Relaxed structures: P63/mmc Zr(0001) on P6422 TaSi2(0001)

9 cells of Zr(0001) on 4 of TaSi2(0001), with [2-1-10] along [11-20]; the film is strained by −1.8% and −1.8% in the plane and +1.2% along its normal. The learned potential PET-MAD placed the film on the substrate, for up to three pairs of terminations. DFT then relaxed up to 6 Å on each side of the interface, with the rest of the substrate held and the rest of the film rigid, and the same atoms of each slab alone.

The strained slab of P63/mmc Zr(0001) alone (Zr45), relaxed in r2SCAN+rVV10:
45
Lattice="9.5344 0 0 -4.7672 8.2571 0 0 0 24" pbc="T T F"
Zr 2.764 0.702 6.899
Zr 5.942 0.702 6.899
Zr 9.12 0.702 6.899
Zr 1.175 3.454 6.899
Zr 4.353 3.454 6.899
Zr 7.531 3.454 6.899
Zr -0.414 6.207 6.899
Zr 2.764 6.207 6.899
Zr 5.942 6.207 6.899
Zr 1.184 1.615 9.338
Zr 4.362 1.615 9.338
Zr 7.54 1.615 9.338
Zr -0.405 4.368 9.338
Zr 2.773 4.368 9.338
Zr 5.951 4.368 9.338
Zr -1.994 7.12 9.338
Zr 1.184 7.12 9.338
Zr 4.362 7.12 9.338
Zr -0.387 0.689 11.998
Zr 2.791 0.689 11.998
Zr 5.969 0.689 11.998
Zr -1.976 3.441 11.998
Zr 1.202 3.441 11.998
Zr 4.38 3.441 11.998
Zr -3.565 6.194 11.998
Zr -0.387 6.194 11.998
Zr 2.791 6.194 11.998
Zr 1.201 1.603 14.624
Zr 4.379 1.603 14.624
Zr 7.557 1.603 14.624
Zr -0.388 4.355 14.624
Zr 2.79 4.355 14.624
Zr 5.968 4.355 14.624
Zr -1.977 7.108 14.624
Zr 1.201 7.108 14.624
Zr 4.379 7.108 14.624
Zr 2.777 0.685 17.076
Zr 5.955 0.685 17.076
Zr 9.133 0.685 17.076
Zr 1.188 3.438 17.076
Zr 4.366 3.438 17.076
Zr 7.544 3.438 17.076
Zr -0.401 6.19 17.076
Zr 2.777 6.19 17.076
Zr 5.955 6.19 17.076
